Relaxed crystal structures

Er3Ni6Si2 (Im-3m), relaxed in r2SCAN:
{"group": "Im-3m", "cell": {"a": 8.65}, "sites": [["Er", "12e", 0.2874, 0, 0], ["Ni", "24h", 0, 0.3304, 0.3304], ["Si", "8c", 0.25, 0.25, 0.25]]}

Ni5Be4Zn (P4/mmm), relaxed in r2SCAN:
{"group": "P4/mmm", "cell": {"a": 2.57, "c": 13.995}, "sites": [["Ni", "1a", 0, 0, 0], ["Ni", "2g", 0, 0, 0.1867], ["Ni", "2g", 0, 0, 0.3744], ["Be", "2h", 0.5, 0.5, 0.094], ["Be", "2h", 0.5, 0.5, 0.2826], ["Zn", "1d", 0.5, 0.5, 0.5]]}

Mo9Ni7P6 (P-1), relaxed in r2SCAN:
{"group": "P-1", "cell": {"a": 6.985, "b": 7.007, "c": 7.031, "alpha": 68.86, "beta": 72.61, "gamma": 60.48}, "sites": [["Mo", "1a", 0, 0, 0], ["Mo", "2i", 0.0578, 0.1364, 0.5531], ["Mo", "2i", 0.0744, 0.5305, 0.1545], ["Mo", "2i", 0.3004, 0.0529, 0.1605], ["Mo", "2i", 0.4352, 0.7169, 0.861], ["Ni", "1f", 0.5, 0, 0.5], ["Ni", "2i", 0.2198, 0.417, 0.4952], ["Ni", "2i", 0.3559, 0.3812, 0.83], ["Ni", "2i", 0.3665, 0.7154, 0.5035], ["P", "2i", 0.1003, 0.7348, 0.7677], ["P", "2i", 0.2982, 0.1291, 0.7748], ["P", "2i", 0.3002, 0.6664, 0.2362]]}

Ni2Bi3 (R-3c), relaxed in r2SCAN:
{"group": "R-3c", "cell": {"a": 6.86, "c": 16.314}, "sites": [["Ni", "12c", 0, 0, 0.1677], ["Bi", "18e", 0.3416, 0, 0.25]]}

Ni2Bi3 (C2/m), relaxed in r2SCAN:
{"group": "C2/m", "cell": {"a": 21.01, "b": 4.048, "c": 5.388, "beta": 107.63}, "sites": [["Ni", "4i", 0.3282, 0, 0.3588], ["Ni", "4i", 0.1503, 0, 0.8971], ["Bi", "4i", 0.2756, 0, 0.7844], ["Bi", "4i", 0.4395, 0, 0.2094], ["Bi", "4i", 0.1021, 0, 0.345]]}
